Relaxed surfaces of NiPdSi (P-62m)

Miller indices refer to the conventional cell with roughly a = 6.1 Å, c = 3.5 Å. A slab's termination, or an adsorbate's site, needn't be the most stable one. Unless it was free, the lattice is the bulk crystal's, which may come from another functional.

A (11-21) slab (12 Ni, 12 Pd and 12 Si atoms), relaxed in r2SCAN with the first 18 atoms held:
36
Lattice="7.0149 0 0 -0.9041 6.9564 0 0 0 22.3064" pbc="T T F"
Ni 1.068 1.216 9.447
Si 2.603 2.964 9.433
Pd 5.396 6.142 9.89
Ni 4.806 3.452 10
Ni 2.804 5.211 10
Pd 3.66 0.969 10.351
Pd 0.49 3.755 10.351
Si 6.111 1.633 10.58
Si 0.832 6.27 10.58
Ni 2.804 3.191 11.74
Si 4.339 4.939 11.727
Pd 1.021 1.162 12.183
Ni 5.443 0.231 12.293
Ni -0.473 5.428 12.293
Pd 5.396 2.945 12.645
Pd 2.225 5.73 12.645
Si 3.471 1.29 12.873
Si 0.832 3.608 12.873
Si 0.82 0.933 7.191
Ni 5.449 6.203 7.285
Pd 3.663 4.17 7.663
Ni 2.976 1.439 7.76
Ni 1.043 3.137 7.76
Pd 5.698 1.719 8.13
Si 6.076 4.202 8.128
Pd 0.971 5.872 8.13
Si 3.384 6.566 8.128
Ni 4.546 5.175 14.098
Si 6.075 6.915 14.129
Pd 2.761 3.143 14.516
Ni 2.15 0.492 14.552
Ni 0.211 2.196 14.552
Pd 4.819 0.847 14.843
Pd 0.219 4.888 14.843
Si 5.273 3.245 15.099
Si 2.538 5.648 15.099

A (11-21) slab (12 Ni, 12 Pd and 12 Si atoms), relaxed in r2SCAN with the first 20 atoms held:
36
Lattice="7.0149 0 0 -0.9041 6.9564 0 0 0 22.3064" pbc="T T F"
Si 0.82 0.933 5.941
Ni 5.449 6.203 6.035
Pd 3.663 4.17 6.413
Ni 2.976 1.439 6.51
Ni 1.043 3.137 6.51
Pd 5.698 1.719 6.88
Si 6.076 4.202 6.878
Pd 0.971 5.872 6.88
Si 3.384 6.566 6.878
Ni 1.068 1.216 8.197
Si 2.603 2.964 8.183
Pd 5.396 6.142 8.64
Ni 4.806 3.452 8.75
Ni 2.804 5.211 8.75
Pd 3.66 0.969 9.101
Pd 0.49 3.755 9.101
Si 6.111 1.633 9.33
Si 0.832 6.27 9.33
Ni 2.804 3.191 10.49
Si 4.339 4.939 10.477
Pd 1.024 1.166 10.926
Ni 5.463 0.229 11.058
Ni -0.477 5.447 11.058
Pd 5.439 2.959 11.317
Pd 2.234 5.775 11.317
Si 3.473 1.339 11.673
Si 0.88 3.616 11.673
Ni 4.529 5.156 12.834
Si 6.067 6.907 12.889
Ni 2.141 0.469 13.3
Ni 0.189 2.184 13.3
Pd 2.749 3.129 13.321
Pd 4.811 0.817 13.609
Pd 0.19 4.876 13.609
Si 5.249 3.216 13.807
Si 2.512 5.619 13.807

A (11-21) slab (12 Ni, 12 Pd and 12 Si atoms), relaxed in r2SCAN with the first 20 atoms held:
36
Lattice="7.0149 0 0 -0.9041 6.9564 0 0 0 22.3064" pbc="T T F"
Si 5.273 3.245 5.957
Si 2.538 5.648 5.957
Pd 4.819 0.847 6.213
Pd 0.219 4.888 6.213
Ni 2.15 0.492 6.505
Ni 0.211 2.196 6.505
Pd 2.761 3.143 6.541
Si 6.075 6.915 6.927
Ni 4.546 5.175 6.958
Si 3.471 1.29 8.183
Si 0.832 3.608 8.183
Pd 5.396 2.945 8.412
Pd 2.225 5.73 8.412
Ni 5.443 0.231 8.763
Ni -0.473 5.428 8.763
Pd 1.021 1.162 8.873
Ni 2.804 3.191 9.317
Si 4.339 4.939 9.33
Si 6.111 1.633 10.477
Si 0.832 6.27 10.477
Pd 3.682 0.95 10.698
Pd 0.468 3.774 10.698
Ni 4.815 3.449 11.06
Ni 2.8 5.219 11.06
Pd 5.398 6.145 11.134
Ni 1.062 1.209 11.566
Si 2.606 2.966 11.622
Pd 5.697 1.721 12.924
Si 6.074 4.204 12.925
Pd 0.972 5.871 12.924
Si 3.386 6.566 12.925
Ni 2.974 1.437 13.279
Ni 1.041 3.134 13.279
Pd 3.663 4.17 13.393
Si 0.82 0.933 13.839
Ni 5.45 6.204 13.755

A (11-21) slab with H added as an adsorbate (1 H, 12 Ni, 12 Pd and 12 Si atoms), relaxed in r2SCAN with the first 20 atoms held:
37
Lattice="7.0149 0 0 -0.9041 6.9564 0 0 0 22.3064" pbc="T T F"
Si 0.82 0.933 5.941
Ni 5.449 6.203 6.035
Pd 3.663 4.17 6.413
Ni 2.976 1.439 6.51
Ni 1.043 3.137 6.51
Pd 5.698 1.719 6.88
Si 6.076 4.202 6.878
Pd 0.971 5.872 6.88
Si 3.384 6.566 6.878
Ni 1.068 1.216 8.197
Si 2.603 2.964 8.183
Pd 5.396 6.142 8.64
Ni 4.806 3.452 8.75
Ni 2.804 5.211 8.75
Pd 3.66 0.969 9.101
Pd 0.49 3.755 9.101
Si 6.111 1.633 9.33
Si 0.832 6.27 9.33
Ni 2.804 3.191 10.49
Si 4.339 4.939 10.477
Pd 1.015 1.156 10.915
Ni 5.456 0.225 11.055
Ni -0.48 5.44 11.055
Pd 5.445 2.953 11.335
Pd 2.227 5.781 11.335
Si 3.465 1.341 11.664
Si 0.883 3.608 11.664
Ni 4.534 5.162 12.838
Si 6.071 6.911 12.873
Ni 2.142 0.496 13.331
Ni 0.216 2.188 13.331
Pd 2.8 3.188 13.411
Pd 4.836 0.854 13.593
Pd 0.223 4.905 13.593
Si 5.295 3.253 13.82
Si 2.543 5.67 13.821
H 1.668 1.899 14.138

A (11-21) slab with H added as an adsorbate (1 H, 12 Ni, 12 Pd and 12 Si atoms), relaxed in r2SCAN with the first 20 atoms held:
37
Lattice="7.0149 0 0 -0.9041 6.9564 0 0 0 22.3064" pbc="T T F"
Si 5.273 3.245 5.957
Si 2.538 5.648 5.957
Pd 4.819 0.847 6.213
Pd 0.219 4.888 6.213
Ni 2.15 0.492 6.505
Ni 0.211 2.196 6.505
Pd 2.761 3.143 6.541
Si 6.075 6.915 6.927
Ni 4.546 5.175 6.958
Si 3.471 1.29 8.183
Si 0.832 3.608 8.183
Pd 5.396 2.945 8.412
Pd 2.225 5.73 8.412
Ni 5.443 0.231 8.763
Ni -0.473 5.428 8.763
Pd 1.021 1.162 8.873
Ni 2.804 3.191 9.317
Si 4.339 4.939 9.33
Si 6.111 1.633 10.477
Si 0.832 6.27 10.477
Pd 3.688 0.957 10.737
Pd 0.474 3.78 10.737
Ni 4.818 3.455 11.057
Ni 2.806 5.223 11.057
Pd 5.402 6.15 11.13
Ni 1.067 1.214 11.557
Si 2.611 2.972 11.606
Pd 5.719 1.72 12.924
Si 6.093 4.195 12.925
Pd 0.969 5.893 12.924
Si 3.375 6.583 12.925
Ni 2.964 1.482 13.353
Ni 1.088 3.13 13.353
Pd 3.65 4.155 13.423
Si 0.784 0.892 13.816
Ni 5.424 6.174 13.758
H 2.527 2.877 14.246

A (11-21) slab with S added as an adsorbate (12 Ni, 12 Pd, 1 S and 12 Si atoms), relaxed in r2SCAN with the first 20 atoms held:
37
Lattice="7.0149 0 0 -0.9041 6.9564 0 0 0 22.3064" pbc="T T F"
Si 5.273 3.245 5.957
Si 2.538 5.648 5.957
Pd 4.819 0.847 6.213
Pd 0.219 4.888 6.213
Ni 2.15 0.492 6.505
Ni 0.211 2.196 6.505
Pd 2.761 3.143 6.541
Si 6.075 6.915 6.927
Ni 4.546 5.175 6.958
Si 3.471 1.29 8.183
Si 0.832 3.608 8.183
Pd 5.396 2.945 8.412
Pd 2.225 5.73 8.412
Ni 5.443 0.231 8.763
Ni -0.473 5.428 8.763
Pd 1.021 1.162 8.873
Ni 2.804 3.191 9.317
Si 4.339 4.939 9.33
Si 6.111 1.633 10.477
Si 0.832 6.27 10.477
Pd 3.692 0.946 10.728
Pd 0.462 3.783 10.728
Ni 4.806 3.44 11.06
Ni 2.792 5.21 11.06
Pd 5.389 6.134 11.134
Ni 1.057 1.204 11.566
Si 2.594 2.953 11.583
Pd 5.69 1.686 12.917
Si 6.057 4.173 12.913
Pd 0.939 5.86 12.917
Si 3.357 6.544 12.913
Ni 3.002 1.449 13.295
Ni 1.05 3.164 13.295
Pd 3.637 4.141 13.398
Si 0.734 0.836 13.845
Ni 5.38 6.124 13.796
S 1.896 2.158 15.085

A (11-21) slab with S added as an adsorbate (12 Ni, 12 Pd, 1 S and 12 Si atoms), relaxed in r2SCAN with the first 20 atoms held:
37
Lattice="7.0149 0 0 -0.9041 6.9564 0 0 0 22.3064" pbc="T T F"
Si 0.82 0.933 5.941
Ni 5.449 6.203 6.035
Pd 3.663 4.17 6.413
Ni 2.976 1.439 6.51
Ni 1.043 3.137 6.51
Pd 5.698 1.719 6.88
Si 6.076 4.202 6.878
Pd 0.971 5.872 6.88
Si 3.384 6.566 6.878
Ni 1.068 1.216 8.197
Si 2.603 2.964 8.183
Pd 5.396 6.142 8.64
Ni 4.806 3.452 8.75
Ni 2.804 5.211 8.75
Pd 3.66 0.969 9.101
Pd 0.49 3.755 9.101
Si 6.111 1.633 9.33
Si 0.832 6.27 9.33
Ni 2.804 3.191 10.49
Si 4.339 4.939 10.477
Ni 5.454 0.224 11.042
Pd 1.004 1.143 10.953
Ni -0.481 5.437 11.042
Pd 5.452 2.947 11.359
Pd 2.22 5.786 11.359
Si 3.461 1.32 11.626
Si 0.863 3.602 11.626
Ni 4.538 5.166 12.827
Si 6.053 6.891 12.855
Ni 2.158 0.438 13.381
Ni 0.156 2.196 13.381
Pd 2.777 3.161 13.455
Pd 4.828 0.837 13.582
Pd 0.208 4.895 13.582
Si 5.242 3.27 13.823
Si 2.567 5.62 13.823
S 1.558 1.773 14.94
